Relaxed structures: R-3m Bi(01-12) on P21/c HfO2(11-1)

4 cells of Bi(01-12) on 2 of HfO2(11-1), with [20-2-1] along [101]; the film is strained by +2.7% and −2.1% in the plane and +0.2% along its normal. The learned potential PET-MAD placed the film on the substrate, for up to three pairs of terminations. DFT then relaxed up to 6 Å on each side of the interface, with the rest of the substrate held and the rest of the film rigid, and the same atoms of each slab alone.

The interface (Bi32Hf48O96), relaxed in r2SCAN+rVV10:
176
Lattice="6.7011 0 0 -0.268 13.0119 0 0 0 43.2" pbc="T T F"
O 4.355 2.137 6.5
O 0.871 8.643 6.5
O 1.393 1.304 6.947
O 4.61 7.81 6.947
O 6.086 4.485 7.045
O 2.601 10.991 7.045
O 5.948 0.157 7.45
Hf 6.097 2.254 7.396
O 2.463 6.662 7.45
Hf 2.613 8.76 7.396
O 3.078 4.288 7.609
O 6.294 10.794 7.609
Hf 4.458 5.872 7.67
Hf 0.974 12.378 7.67
Hf 2.988 2.244 7.931
Hf 6.205 8.75 7.931
Hf 1.156 5.16 7.956
Hf 4.373 11.666 7.956
O 3.2 0.106 8.454
O 6.416 6.612 8.454
O 1.008 3.191 8.658
O 4.224 9.697 8.658
O 4.912 2.403 8.991
O 1.428 8.909 8.991
O 4.22 6.134 9.631
O 0.735 12.64 9.631
O 1.455 5.437 10.014
O 4.672 11.943 10.014
O 2.738 2.02 10.231
O 5.955 8.526 10.231
Hf 6.169 6.36 10.555
Hf 2.684 12.866 10.555
O 5.993 4.32 10.71
O 2.509 10.826 10.71
Hf 1.229 3.392 10.794
Hf 4.445 9.898 10.794
Hf 4.686 2.76 10.984
Hf 1.202 9.266 10.984
O 6.627 1.845 11.097
O 3.143 8.351 11.097
Hf 2.943 6.339 11.261
Hf 6.16 12.845 11.261
O 3.189 4.167 11.559
O 6.406 10.673 11.559
O 4.451 0.744 11.768
O 0.967 7.249 11.768
O 4.879 6.458 12.139
O 1.394 12.964 12.139
O 1.018 3.814 12.808
O 4.235 10.32 12.808
O 4.93 3.023 13.178
O 1.446 9.529 13.178
O 2.709 6.116 13.387
O 5.926 12.622 13.387
Hf 2.956 3.932 13.697
Hf 6.173 10.438 13.697
O 2.761 1.908 13.837
O 5.977 8.414 13.837
Hf 4.698 1.02 13.957
Hf 1.214 7.525 13.957
Hf 1.467 0.35 14.128
Hf 4.683 6.856 14.128
O -0.08 5.967 14.248
O 3.136 12.473 14.248
Hf 6.426 3.943 14.388
Hf 2.941 10.449 14.388
O -0.029 1.759 14.698
O 3.188 8.265 14.698
O 4.452 4.853 14.906
O 0.967 11.358 14.906
O 1.662 4.062 15.277
O 4.879 10.568 15.277
O 4.503 1.417 15.946
O 1.018 7.923 15.946
O 1.714 0.626 16.317
O 4.93 7.132 16.317
O 6.194 3.72 16.525
O 2.709 10.225 16.525
Hf 6.441 1.535 16.835
Hf 2.956 8.041 16.835
O 2.761 6.017 16.975
O 5.977 12.523 16.975
Hf 4.698 5.129 17.095
Hf 1.214 11.635 17.095
Hf 1.467 4.459 17.266
Hf 4.683 10.965 17.266
O 3.404 3.57 17.386
O -0.08 10.076 17.386
Hf 3.209 1.546 17.526
Hf 6.426 8.052 17.526
O -0.029 5.868 17.836
O 3.188 12.374 17.836
O 1.235 2.456 18.045
O 4.452 8.962 18.045
O 5.147 1.665 18.415
O 1.662 8.171 18.415
O 4.503 5.526 19.084
O 1.018 12.032 19.084
O 1.703 4.749 19.461
O 4.918 11.253 19.46
O 2.974 1.317 19.666
O 6.191 7.823 19.666
Hf 6.432 5.649 19.971
Hf 2.948 12.156 19.969
O 6.23 3.634 20.109
O 2.745 10.14 20.11
Hf 1.472 2.729 20.235
Hf 4.687 9.234 20.234
Hf 4.938 2.085 20.417
Hf 1.452 8.592 20.417
O 0.172 1.168 20.509
O 3.388 7.674 20.511
Hf 3.213 5.643 20.667
Hf 6.427 12.15 20.664
O 3.429 3.465 20.981
O -0.06 9.97 20.98
O 4.71 0.051 21.214
O 1.225 6.557 21.216
O 5.159 5.847 21.587
O 1.671 12.353 21.582
O 1.245 3.115 22.22
O 4.46 9.62 22.22
O 5.171 2.301 22.555
O 1.678 8.81 22.555
O 2.962 5.387 22.764
O 6.175 11.89 22.76
Hf 3.197 3.236 23.207
Hf 6.404 9.742 23.206
Hf 5.006 0.313 23.281
Hf 1.518 6.82 23.279
O 3.089 1.2 23.522
O 6.304 7.706 23.536
Hf 4.921 6.132 23.573
Hf 1.436 12.642 23.562
Hf 0.03 3.233 23.821
O 0.217 5.318 23.764
Hf 3.242 9.737 23.818
O 3.43 11.821 23.75
O 0.128 1.026 24.094
O 3.333 7.541 24.096
O 4.752 4.17 24.216
O 1.263 10.678 24.212
O 1.853 3.338 24.7
O 5.056 9.843 24.706
Bi 2.265 6.22 27.043
Bi 5.282 6.458 27.038
Bi 2.169 12.753 27.025
Bi 5.183 12.933 27.029
Bi 5.724 2.995 27.137
Bi 1.91 9.675 27.138
Bi 2.059 3.159 27.188
Bi 5.573 9.532 27.152
Bi 5.624 6.255 30.125
Bi 1.967 6.396 30.101
Bi 5.473 12.738 30.117
Bi 1.824 12.939 30.087
Bi 5.42 3.164 30.209
Bi 2.259 9.486 30.196
Bi 2.388 2.991 30.31
Bi 5.285 9.666 30.28
Bi 5.737 3.013 33.579
Bi 2.097 3.194 33.606
Bi 2.32 6.266 33.579
Bi 5.381 6.447 33.606
Bi 5.603 9.519 33.579
Bi 1.963 9.7 33.606
Bi 2.186 12.772 33.579
Bi 5.247 12.953 33.606
Bi 5.478 3.167 36.623
Bi 2.06 6.42 36.623
Bi 5.344 9.673 36.623
Bi 1.926 12.926 36.623
Bi 2.451 2.974 36.68
Bi 5.734 6.226 36.68
Bi 2.317 9.479 36.68
Bi 5.6 12.732 36.68

The strained slab of R-3m Bi(01-12) alone (Bi32), relaxed in r2SCAN+rVV10:
32
Lattice="6.7011 0 0 -0.268 13.0119 0 0 0 23.04" pbc="T T F"
Bi 5.704 3.042 6.733
Bi 2.286 6.294 6.732
Bi 5.57 9.547 6.734
Bi 2.152 12.8 6.732
Bi 2.013 3.228 6.77
Bi 5.296 6.482 6.77
Bi 1.879 9.734 6.77
Bi 5.162 12.988 6.77
Bi 2.352 3.043 9.833
Bi 5.39 3.214 9.788
Bi 5.636 6.296 9.832
Bi 1.973 6.468 9.787
Bi 2.217 9.549 9.833
Bi 5.255 9.72 9.789
Bi 5.502 12.802 9.832
Bi 1.84 12.974 9.787
Bi 5.915 3.026 13.226
Bi 2.497 6.279 13.226
Bi 5.781 9.532 13.226
Bi 2.363 12.785 13.226
Bi 2.275 3.207 13.254
Bi 5.558 6.46 13.254
Bi 2.141 9.713 13.254
Bi 5.424 12.966 13.254
Bi 2.628 2.987 16.328
Bi 5.655 3.18 16.271
Bi 5.912 6.24 16.328
Bi 2.238 6.433 16.271
Bi 2.494 9.493 16.328
Bi 5.521 9.686 16.271
Bi 5.778 12.746 16.328
Bi 2.104 12.939 16.271
